Relaxed crystal structures

CsMgCl3 (Pm-3m), relaxed in r2SCAN:
{"group": "Pm-3m", "cell": {"a": 5.078}, "sites": [["Cs", "1b", 0.5, 0.5, 0.5], ["Mg", "1a", 0, 0, 0], ["Cl", "3d", 0.5, 0, 0]]}

LiRaCl3 (Pm-3m), relaxed in r2SCAN:
{"group": "Pm-3m", "cell": {"a": 4.928}, "sites": [["Ra", "1b", 0.5, 0.5, 0.5], ["Li", "1a", 0, 0, 0], ["Cl", "3d", 0.5, 0, 0]]}

LiRaCl3 (I4/mcm), relaxed in r2SCAN:
{"group": "I4/mcm", "cell": {"a": 6.965, "c": 10.045}, "sites": [["Li", "4c", 0, 0, 0], ["Ra", "4b", 0, 0.5, 0.25], ["Cl", "4a", 0, 0, 0.25], ["Cl", "8h", 0.212, 0.712, 0]]}

LiRaCl3 (R-3c), relaxed in r2SCAN:
{"group": "R-3c", "cell": {"a": 7.072, "c": 16.887}, "sites": [["Ra", "6a", 0, 0, 0.25], ["Li", "6b", 0, 0, 0], ["Cl", "18e", 0.4577, 0, 0.25]]}

LiRaCl3 (R-3c), relaxed in PBEsol:
{"group": "R-3c", "cell": {"a": 6.985, "c": 16.587}, "sites": [["Ra", "6a", 0, 0, 0.25], ["Li", "6b", 0, 0, 0], ["Cl", "18e", 0.455, 0, 0.25]]}

LiBaCl3 (R-3c), relaxed in r2SCAN:
{"group": "R-3c", "cell": {"a": 7.065, "c": 16.492}, "sites": [["Ba", "6a", 0, 0, 0.25], ["Li", "6b", 0, 0, 0], ["Cl", "18e", 0.4366, 0, 0.25]]}

LiBaCl3 (Imma), relaxed in r2SCAN:
{"group": "Imma", "cell": {"a": 6.857, "b": 9.83, "c": 7.078}, "sites": [["Ba", "4e", 0, 0.25, 0.509], ["Li", "4a", 0, 0, 0], ["Cl", "4e", 0, 0.25, 0.0768], ["Cl", "8g", 0.25, 0.9592, 0.25]]}

LiRaCl3 (P4/mbm), relaxed in r2SCAN:
{"group": "P4/mbm", "cell": {"a": 6.963, "c": 5.008}, "sites": [["Ra", "2c", 0, 0.5, 0.5], ["Li", "2a", 0, 0, 0], ["Cl", "2b", 0, 0, 0.5], ["Cl", "4g", 0.2183, 0.7183, 0]]}

NaMgCl3 (R-3), relaxed in PBEsol:
{"group": "R-3", "cell": {"a": 6.504, "c": 18.553}, "sites": [["Na", "6c", 0, 0, 0.354], ["Mg", "6c", 0, 0, 0.1608], ["Cl", "18f", 0.3233, 0.0306, 0.2433]]}
